Relaxed structures: Tl2Cu2HfS4

Films of Tl2Cu2HfS4 with (010) faces were cut to different thicknesses. Each has the bulk's composition, and bare surfaces. Indices refer to the conventional cell of the ordered crystal (C2/m). The in-plane lattice was held at the bulk's, and all atoms relaxed.

Tl2Cu2HfS4 (C2/m), relaxed in PBEsol (Quantum ESPRESSO):
{"group": "C2/m", "cell": {"a": 13.627, "b": 3.708, "c": 7.552, "beta": 108.61}, "sites": [["Cu", "4i", 0.1795, 0.5, 0.9836], ["Hf", "2a", 0, 0, 0], ["S", "4i", 0.0164, 0.5, 0.7763], ["S", "4i", 0.1948, 0, 0.1765], ["Tl", "4i", 0.1392, 0, 0.5693]]}

The (010) surface of Tl2Cu2HfS4 (C2/m), 3.7 Å film, relaxed in r2SCAN (VASP):
18
Lattice="13.4815 0.0175 0 -1.8484 7.4683 0 0 0 14.8521" pbc="T T F"
S -0.104 1.989 5.831
S 11.738 5.497 5.831
S 3.7 3.47 6.557
S 7.933 4.016 6.557
Cu 1.9 2.11 6.793
Cu 9.733 5.376 6.793
Hf 0 0 7.127
Tl 8.188 0.975 7.259
Tl 3.445 6.511 7.259
Tl 11.11 2.786 7.593
Tl 0.523 4.7 7.593
Hf 5.817 3.743 7.725
Cu 3.917 1.633 8.059
Cu 7.717 5.852 8.059
S 2.116 0.273 8.295
S 9.517 7.212 8.295
S 5.921 1.754 9.021
S 5.712 5.732 9.021

The (010) surface of Tl2Cu2HfS4 (C2/m), 3.7 Å film, relaxed in PBEsol (Quantum ESPRESSO):
18
Lattice="13.3064 0.0127 0 -1.8268 7.3283 0 0 0 14.8521" pbc="T T F"
S -0.101 1.98 5.787
S 11.581 5.361 5.787
S 3.647 3.406 6.549
S 7.833 3.935 6.549
Cu 1.861 2.083 6.804
Cu 9.618 5.258 6.804
Hf 0 0 7.101
Tl 8.077 0.958 7.287
Tl 3.403 6.383 7.287
Tl 10.969 2.725 7.565
Tl 0.51 4.616 7.565
Hf 5.74 3.671 7.751
Cu 3.879 1.588 8.048
Cu 7.601 5.753 8.048
S 2.093 0.265 8.303
S 9.387 7.076 8.303
S 5.841 1.69 9.065
S 5.639 5.651 9.065

The (010) surface of Tl2Cu2HfS4 (C2/m), 5.6 Å film, relaxed in r2SCAN (VASP):
27
Lattice="13.4815 0.0175 0 -1.8484 7.4683 0 0 0 16.7042" pbc="T T F"
Tl 11.436 0.256 5.158
Tl 0.197 7.23 5.158
S 3.733 3.08 5.787
S 7.9 4.406 5.787
S -0.059 1.822 6.545
S 11.692 5.664 6.545
Hf 5.817 3.743 6.717
Cu 2.163 1.986 6.931
Cu 9.47 5.499 6.931
Hf 0 0 8.352
S 2.63 0.105 8.352
Cu 4.18 1.744 8.352
S 6.367 2.019 8.352
Tl 10.794 3.158 8.352
Tl 0.839 4.328 8.352
S 5.266 5.467 8.352
Cu 7.454 5.742 8.352
S 9.003 7.381 8.352
Cu 2.163 1.986 9.773
Cu 9.47 5.499 9.773
Hf 5.817 3.743 9.987
S -0.059 1.822 10.159
S 11.692 5.664 10.159
S 3.733 3.08 10.917
S 7.9 4.406 10.917
Tl 11.436 0.256 11.546
Tl 0.197 7.23 11.546

The (010) surface of Tl2Cu2HfS4 (C2/m), 5.6 Å film, relaxed in PBEsol (Quantum ESPRESSO):
27
Lattice="13.3064 0.0127 0 -1.8268 7.3283 0 0 0 16.7042" pbc="T T F"
Tl 11.305 0.029 5.157
Tl 0.175 7.312 5.157
S 3.567 3.088 5.941
S 7.912 4.253 5.941
S -0.24 1.817 6.542
S 11.719 5.524 6.542
Hf 5.74 3.671 6.739
Cu 1.913 2.058 7.015
Cu 9.567 5.283 7.015
Hf 0 0 8.352
S 2.589 0.195 8.352
S 6.211 1.92 8.352
Cu 3.99 1.983 8.352
Tl 10.739 2.923 8.352
Tl 0.74 4.418 8.352
S 5.268 5.421 8.352
Cu 7.489 5.358 8.352
S 8.891 7.146 8.352
Cu 1.913 2.058 9.689
Cu 9.567 5.283 9.689
Hf 5.74 3.671 9.966
S -0.24 1.817 10.162
S 11.719 5.524 10.162
S 3.567 3.088 10.763
S 7.912 4.253 10.763
Tl 11.305 0.029 11.547
Tl 0.175 7.312 11.547

The (010) surface of Tl2Cu2HfS4 (C2/m), 7.4 Å film, relaxed in r2SCAN (VASP):
36
Lattice="13.4815 0.0175 0 -1.8484 7.4683 0 0 0 18.5563" pbc="T T F"
S 3.757 3.109 6.011
S 7.876 4.377 6.011
Tl 4.746 0.182 6.259
Tl 6.888 7.304 6.259
S -0.126 1.859 6.356
S 11.76 5.627 6.356
Cu 2.062 1.821 6.785
Cu 9.571 5.665 6.785
Hf 5.817 3.743 7.086
Tl 10.801 3.057 7.74
Tl 0.832 4.429 7.74
Hf 0 0 7.871
S 2.561 0.166 8.3
S 9.073 7.319 8.3
S 6.163 1.887 8.548
Cu 3.887 2.106 8.541
Cu 7.746 5.38 8.541
S 5.47 5.599 8.548
Cu 1.929 1.637 10.015
S -0.347 1.856 10.008
S 11.98 5.63 10.008
Cu 9.704 5.849 10.015
S 3.256 3.576 10.256
S 8.377 3.909 10.256
Hf 5.817 3.743 10.685
Tl 8.497 0.703 10.817
Tl 3.136 6.782 10.817
Hf 0 0 11.47
Cu 3.755 1.922 11.772
Cu 7.878 5.564 11.772
S 5.943 1.884 12.201
S 5.69 5.602 12.201
Tl 1.071 3.561 12.298
Tl 10.562 3.925 12.298
S 2.06 0.634 12.545
S 9.574 6.851 12.545

The (010) surface of Tl2Cu2HfS4 (C2/m), 7.4 Å film, relaxed in PBEsol (Quantum ESPRESSO):
36
Lattice="13.3064 0.0127 0 -1.8268 7.3283 0 0 0 18.5563" pbc="T T F"
S 3.685 3.019 6.019
S 7.794 4.322 6.019
Tl 4.716 0.168 6.308
Tl 6.763 7.173 6.308
S -0.136 1.846 6.392
S 11.615 5.495 6.392
Cu 2.034 1.756 6.844
Cu 9.446 5.585 6.844
Hf 5.74 3.671 7.091
Tl 10.66 3.014 7.776
Tl 0.82 4.327 7.776
Hf 0 0 7.934
S 2.559 0.119 8.344
S 8.92 7.222 8.344
S 6.119 1.809 8.551
Cu 3.867 2.052 8.578
Cu 7.612 5.289 8.578
S 5.361 5.532 8.551
Cu 1.872 1.618 9.978
S -0.379 1.861 10.005
S 11.858 5.48 10.005
Cu 9.607 5.723 9.978
S 3.181 3.551 10.212
S 8.299 3.79 10.212
Hf 5.74 3.671 10.622
Tl 8.386 0.67 10.781
Tl 3.093 6.671 10.781
Hf 0 0 11.466
Cu 3.706 1.914 11.712
Cu 7.773 5.427 11.712
S 5.876 1.824 12.164
Tl 1.023 3.502 12.248
Tl 10.456 3.839 12.248
S 5.604 5.517 12.164
S 2.055 0.651 12.538
S 9.425 6.69 12.538
